Relaxed crystal structures

MgIrF6 (R-3), relaxed in r2SCAN:
{"group": "R-3", "cell": {"a": 5.025, "c": 13.673}, "sites": [["Mg", "3a", 0, 0, 0], ["Ir", "3b", 0, 0, 0.5], ["F", "18f", 0.0059, 0.3696, 0.2498]]}

Mg8GaIr7F48 (R-3), relaxed in r2SCAN:
{"group": "R-3", "cell": {"a": 10.048, "c": 27.267}, "sites": [["Mg", "6c", 0, 0, 0.2501], ["Mg", "18f", 0.0084, 0.5014, 0.7478], ["Ga", "3a", 0, 0, 0], ["Ir", "3b", 0, 0, 0.5], ["Ir", "9d", 0.5, 0, 0.5], ["Ir", "9e", 0.5, 0, 0], ["F", "18f", 0.003, 0.1842, 0.3743], ["F", "18f", 0.0025, 0.1849, 0.8737], ["F", "18f", 0.0055, 0.6862, 0.875], ["F", "18f", 0.0093, 0.6891, 0.3762], ["F", "18f", 0.0157, 0.8468, 0.292], ["F", "18f", 0.0161, 0.8473, 0.7918], ["F", "18f", 0.0199, 0.1626, 0.0402], ["F", "18f", 0.0243, 0.167, 0.5416]]}

Mg8CdIr7F48 (R-3), relaxed in r2SCAN:
{"group": "R-3", "cell": {"a": 10.09, "c": 27.56}, "sites": [["Mg", "6c", 0, 0, 0.2501], ["Mg", "18f", 0.003, 0.4958, 0.7487], ["Cd", "3a", 0, 0, 0], ["Ir", "3b", 0, 0, 0.5], ["Ir", "9d", 0.5, 0, 0.5], ["Ir", "9e", 0.5, 0, 0], ["F", "18f", 0.0001, 0.3196, 0.1292], ["F", "18f", 0.0035, 0.1791, 0.0463], ["F", "18f", 0.006, 0.191, 0.8741], ["F", "18f", 0.0068, 0.1811, 0.3733], ["F", "18f", 0.0072, 0.6928, 0.3749], ["F", "18f", 0.0191, 0.8514, 0.7923], ["F", "18f", 0.022, 0.851, 0.2908], ["F", "18f", 0.0225, 0.1644, 0.542]]}

Mg8CrIr7F48 (R-3), relaxed in r2SCAN:
{"group": "R-3", "cell": {"a": 10.042, "c": 27.255}, "sites": [["Mg", "6c", 0, 0, 0.2503], ["Mg", "18f", 0.0056, 0.5014, 0.7488], ["Cr", "3a", 0, 0, 0], ["Ir", "3b", 0, 0, 0.5], ["Ir", "9d", 0.5, 0, 0.5], ["Ir", "9e", 0.5, 0, 0], ["F", "18f", 0.002, 0.1846, 0.3743], ["F", "18f", 0.0034, 0.184, 0.8746], ["F", "18f", 0.0047, 0.6856, 0.8754], ["F", "18f", 0.0074, 0.687, 0.3759], ["F", "18f", 0.0157, 0.8467, 0.2919], ["F", "18f", 0.0171, 0.8479, 0.7919], ["F", "18f", 0.0211, 0.1661, 0.5416], ["F", "18f", 0.0223, 0.1608, 0.0396]]}

Mg8CrIr7F48 (R-3), relaxed in HSE06:
{"group": "R-3", "cell": {"a": 10.406, "c": 27.115}, "sites": [["Mg", "6c", 0, 0, 0.2503], ["Mg", "18f", 0.0031, 0.5016, 0.7494], ["Cr", "3a", 0, 0, 0], ["Ir", "3b", 0, 0, 0.5], ["Ir", "9d", 0.5, 0, 0.5], ["Ir", "9e", 0.5, 0, 0], ["F", "18f", 0.0012, 0.1996, 0.3738], ["F", "18f", 0.0031, 0.1978, 0.8745], ["F", "18f", 0.0065, 0.7005, 0.3756], ["F", "18f", 0.0058, 0.7014, 0.876], ["F", "18f", 0.0301, 0.8603, 0.292], ["F", "18f", 0.0313, 0.861, 0.7923], ["F", "18f", 0.0318, 0.1643, 0.5415], ["F", "18f", 0.0379, 0.1575, 0.0389]]}

Mg8FeIr7F48 (R-3), relaxed in r2SCAN:
{"group": "R-3", "cell": {"a": 10.061, "c": 27.31}, "sites": [["Mg", "6c", 0, 0, 0.2501], ["Mg", "18f", 0.0059, 0.5, 0.7483], ["Fe", "3a", 0, 0, 0], ["Ir", "3b", 0, 0, 0.5], ["Ir", "9d", 0.5, 0, 0.5], ["Ir", "9e", 0.5, 0, 0], ["F", "18f", 0.0034, 0.1864, 0.874], ["F", "18f", 0.0036, 0.1837, 0.3742], ["F", "18f", 0.0045, 0.6852, 0.8744], ["F", "18f", 0.0085, 0.6894, 0.3759], ["F", "18f", 0.0169, 0.8475, 0.2918], ["F", "18f", 0.0166, 0.8481, 0.7919], ["F", "18f", 0.0195, 0.1657, 0.0411], ["F", "18f", 0.0228, 0.1662, 0.5416]]}

Mg8ZnIr7F48 (R-3), relaxed in r2SCAN:
{"group": "R-3", "cell": {"a": 10.029, "c": 27.383}, "sites": [["Mg", "6c", 0, 0, 0.2501], ["Mg", "18f", 0.0135, 0.5036, 0.7471], ["Zn", "3a", 0, 0, 0], ["Ir", "3b", 0, 0, 0.5], ["Ir", "9d", 0.5, 0, 0.5], ["Ir", "9e", 0.5, 0, 0], ["F", "18f", 0.0021, 0.1833, 0.8729], ["F", "18f", 0.0053, 0.1858, 0.374], ["F", "18f", 0.0053, 0.6854, 0.8736], ["F", "18f", 0.006, 0.1656, 0.0424], ["F", "18f", 0.0095, 0.6899, 0.3762], ["F", "18f", 0.0165, 0.847, 0.7914], ["F", "18f", 0.0155, 0.8478, 0.2924], ["F", "18f", 0.0281, 0.1679, 0.5418]]}

Mg8Ir7VF48 (R-3), relaxed in r2SCAN:
{"group": "R-3", "cell": {"a": 10.056, "c": 27.273}, "sites": [["Mg", "6c", 0, 0, 0.2498], ["Mg", "18f", 0.0017, 0.5007, 0.2497], ["Ir", "3a", 0, 0, 0], ["Ir", "9d", 0.5, 0, 0.5], ["Ir", "9e", 0.5, 0, 0], ["V", "3b", 0, 0, 0.5], ["F", "18f", 0.0014, 0.185, 0.8745], ["F", "18f", 0.0035, 0.1847, 0.375], ["F", "18f", 0.0038, 0.686, 0.3755], ["F", "18f", 0.0052, 0.6859, 0.8755], ["F", "18f", 0.017, 0.1646, 0.0416], ["F", "18f", 0.0168, 0.8474, 0.7919], ["F", "18f", 0.0178, 0.8486, 0.292], ["F", "18f", 0.0251, 0.1599, 0.5396]]}

Mg8ScIr7F48 (R-3), relaxed in r2SCAN:
{"group": "R-3", "cell": {"a": 10.099, "c": 27.39}, "sites": [["Mg", "6c", 0, 0, 0.2499], ["Mg", "18f", 0.0015, 0.4977, 0.749], ["Sc", "3a", 0, 0, 0], ["Ir", "3b", 0, 0, 0.5], ["Ir", "9d", 0.5, 0, 0.5], ["Ir", "9e", 0.5, 0, 0], ["F", "18f", 0.0032, 0.6846, 0.8734], ["F", "18f", 0.0039, 0.189, 0.8741], ["F", "18f", 0.0052, 0.1834, 0.3744], ["F", "18f", 0.0075, 0.6903, 0.3755], ["F", "18f", 0.018, 0.8497, 0.7918], ["F", "18f", 0.0194, 0.8492, 0.2917], ["F", "18f", 0.0205, 0.1647, 0.5416], ["F", "18f", 0.0209, 0.1714, 0.0427]]}

Mg8RuIr7F48 (R-3), relaxed in r2SCAN:
{"group": "R-3", "cell": {"a": 10.052, "c": 27.349}, "sites": [["Mg", "6c", 0, 0, 0.25], ["Mg", "18f", 0, 0.4999, 0.2499], ["Ru", "3a", 0, 0, 0], ["Ir", "3b", 0, 0, 0.5], ["Ir", "9d", 0.5, 0, 0.5], ["Ir", "9e", 0.5, 0, 0], ["F", "18f", 0.0034, 0.3182, 0.375], ["F", "18f", 0.003, 0.3181, 0.8749], ["F", "18f", 0.0026, 0.8177, 0.3748], ["F", "18f", 0.0031, 0.8182, 0.8749], ["F", "18f", 0.0152, 0.8515, 0.5415], ["F", "18f", 0.0181, 0.1695, 0.7918], ["F", "18f", 0.0179, 0.1696, 0.2918], ["F", "18f", 0.018, 0.8549, 0.0412]]}
